Relaxed surfaces of Ba2TiPbO6 (Fm-3m)

Miller indices refer to the conventional cell with roughly a = 8.2 Å. A slab's termination, or an adsorbate's site, needn't be the most stable one. Unless it was free, the lattice is the bulk crystal's, which may come from another functional.

A (210) slab (12 Ba, 36 O, 6 Pb and 6 Ti atoms), relaxed in r2SCAN:
60
Lattice="8.2684 0 0 -4.1342 9.2443 0 0 0 26.9796" pbc="T T F"
O 0.067 1.829 8.04
O 2.8 3.9 8.005
Ba 2.167 6.541 8.117
O 5.975 3.518 8.772
Pb -0.103 3.63 8.816
O 3.96 8.21 8.887
O 0.201 8.347 9.047
Ti 4.174 3.774 9.116
Ba 1.998 0.602 9.367
O 0.264 5.474 9.522
Ba 6.295 0.861 9.745
O 4.038 5.312 10.035
O 3.822 2.46 10.365
Ti 0.021 7.545 10.649
O -1.891 7.376 10.724
O 1.957 7.253 10.815
Pb 4.192 7.376 10.76
O 0.05 2.881 10.871
O 0.029 0.179 11.577
O 0.039 9.095 11.69
Ba -1.98 4.706 11.754
Ba 1.985 4.661 11.763
O 6.275 1.899 12.391
Ti 0.023 1.833 12.482
Pb 4.114 1.86 12.492
O -0.04 6.365 12.516
O 1.944 1.856 12.629
O 4.251 6.572 12.716
O 4.172 3.851 13.332
Ba -2.033 8.339 13.493
Ba 2.033 8.301 13.486
O -0.038 3.544 13.647
O -0.117 0.824 14.264
O 2.19 5.539 14.35
O 4.175 1.031 14.464
Pb 0.02 5.535 14.488
Ti 4.111 5.562 14.498
O -2.141 5.497 14.589
Ba 2.149 2.735 15.217
Ba 6.114 2.689 15.226
O -0.039 7.545 15.289
O 4.105 7.217 15.402
O 4.084 4.514 16.109
Pb 8.21 0.02 16.219
O 2.178 0.142 16.164
O 6.026 0.019 16.256
Ti -0.021 9.095 16.331
O 0.312 4.935 16.614
O 0.096 2.084 16.945
Ba -2.161 6.535 17.234
O 3.87 1.922 17.458
Ba 2.136 6.794 17.613
Ti -0.04 3.621 17.864
O -0.201 8.293 17.933
O 4.308 8.43 18.092
Pb 4.237 3.766 18.163
O 6.428 3.877 18.208
Ba 1.967 0.855 18.862
O 4.067 5.566 18.939
O 1.335 3.496 18.975

A (211) slab (14 Ba, 42 O, 7 Pb and 7 Ti atoms), relaxed in r2SCAN:
70
Lattice="5.8466 0 0 0 14.3212 0 0 0 27.5355" pbc="T T F"
O 0.745 13.155 7.616
O 5.101 13.155 7.616
Pb 0 7.242 8.582
Ba 0 10.825 8.717
Ba 0 3.546 8.841
O 2.923 3.884 8.802
O 2.923 10.741 8.864
Ti 0 0.011 8.952
O 1.386 1.149 9.346
O 4.461 1.149 9.346
O 1.491 8.408 9.641
O 4.356 8.408 9.641
O 0 5.779 10.223
Ti 2.923 9.587 10.178
Pb 2.923 2.422 10.283
Ba 2.923 13.042 10.395
O 0 13.213 10.369
Ba 2.923 6.004 10.451
O 1.506 10.756 11.173
O 4.341 10.756 11.173
O 1.346 3.547 11.288
O 4.501 3.547 11.288
O 2.923 1.058 12.049
Ti 0 4.785 12.049
Ba 0 8.369 12.04
Pb 0 11.878 12.142
Ba 0 1.247 12.15
O 2.923 8.461 12.155
O 1.38 5.934 12.725
O 4.467 5.934 12.725
O 1.527 13.156 13.008
O 4.319 13.156 13.008
O 0 3.718 13.684
Ti 2.923 0 13.768
Ba 2.923 3.623 13.757
Pb 2.923 7.161 13.768
Ba 2.923 10.698 13.778
O 0 10.603 13.851
O 1.527 1.165 14.527
O 4.319 1.165 14.527
O 1.38 8.387 14.811
O 4.467 8.387 14.811
Pb 0 2.443 15.393
O 2.923 5.86 15.381
Ba 0 13.074 15.385
Ba 0 5.953 15.496
Ti 0 9.536 15.487
O 2.923 13.264 15.486
O 1.346 10.775 16.247
O 4.501 10.775 16.247
O 1.506 3.565 16.363
O 4.341 3.565 16.363
Ba 2.923 1.279 17.141
Ba 2.923 8.317 17.085
O 0 1.108 17.166
O 0 8.542 17.313
Pb 2.923 11.899 17.252
Ti 2.923 4.734 17.358
O 1.491 5.913 17.894
O 4.356 5.913 17.894
O 1.386 13.173 18.189
O 4.461 13.173 18.189
Ti 0 14.31 18.583
O 2.923 3.58 18.671
O 2.923 10.437 18.734
Ba 0 10.775 18.695
Ba 0 3.496 18.818
Pb 0 7.079 18.954
O 0.745 1.167 19.92
O 5.101 1.167 19.92

A (311) slab (10 Ba, 30 O, 5 Pb and 5 Ti atoms), relaxed in r2SCAN with the first 16 atoms held:
50
Lattice="5.8466 0 0 -2.9233 9.6955 0 0 0 28.2359" pbc="T T F"
Ti 0 5.288 12.263
Ba 0 1.763 12.886
O -1.393 6.549 12.857
O 1.393 6.549 12.857
O 2.923 1.722 12.973
Pb 2.923 7.933 13.509
O 0 4.448 14.045
Ba 2.923 4.407 14.133
O -1.393 9.317 14.162
O 1.393 9.317 14.162
Ti 2.923 0.881 14.756
O 1.53 2.142 15.35
O 4.317 2.142 15.35
Ba 0 7.051 15.379
O 2.923 7.01 15.466
Pb 0 3.526 16.002
Ba 2.923 0.947 8.137
O 0 1.008 8.088
Pb 0 7.063 8.418
O 2.923 3.479 9.053
O -1.476 8.473 9.123
O 1.476 8.473 9.123
Ba 0 3.391 9.323
Ti 2.923 9.691 9.58
O 1.399 1.243 10.401
O 4.448 1.243 10.401
O 0 6.072 10.379
Ba 2.923 6.231 10.513
Pb 2.923 2.658 11.022
Ba 0 8.829 11.639
O 2.923 8.76 11.559
O 1.381 4.042 11.671
O 4.465 4.042 11.671
O 2.923 0.042 16.555
Ba 2.923 9.553 16.551
O 1.505 4.853 16.716
O 4.342 4.853 16.716
Ti 2.923 6.096 17.485
Ba 2.923 2.682 17.882
O -1.452 7.382 17.919
O 1.452 7.382 17.919
O 0 2.556 17.985
Pb 0 8.821 18.48
O 2.923 5.185 18.977
O 1.459 0.497 19.174
O 4.387 0.497 19.174
Ba 0 5.147 19.196
Ti 0 1.572 19.518
O -0.74 2.942 20.647
O 0.74 2.942 20.647

A (100) slab (6 Ba, 18 O, 3 Pb and 3 Ti atoms), relaxed in r2SCAN with the first 10 atoms held:
30
Lattice="5.8466 0 0 0 5.8466 0 0 0 26.2321" pbc="T T F"
Pb 0 0 12.034
O 1.53 1.53 12.034
O 4.317 1.53 12.034
Ti 2.923 2.923 12.034
O 1.53 4.317 12.034
O 4.317 4.317 12.034
O 2.923 2.923 14.005
Ba 2.923 0 14.101
Ba 0 2.923 14.101
O 0 0 14.198
O 1.383 1.383 7.932
O 4.463 1.383 7.932
Pb 2.923 2.923 7.885
O 1.383 4.463 7.932
O 4.463 4.463 7.932
Ti 0 0 8.04
O 0 0 9.864
Ba 2.923 0 9.896
Ba 0 2.923 9.896
O 2.923 2.923 10.056
O 1.393 1.393 16.202
O 4.454 1.393 16.202
Pb 2.923 2.923 16.184
O 1.393 4.454 16.202
O 4.454 4.454 16.202
Ti 0 0 16.256
O 0 0 18.132
Ba 2.923 0 18.074
Ba 0 2.923 18.074
O 2.923 2.923 18.324
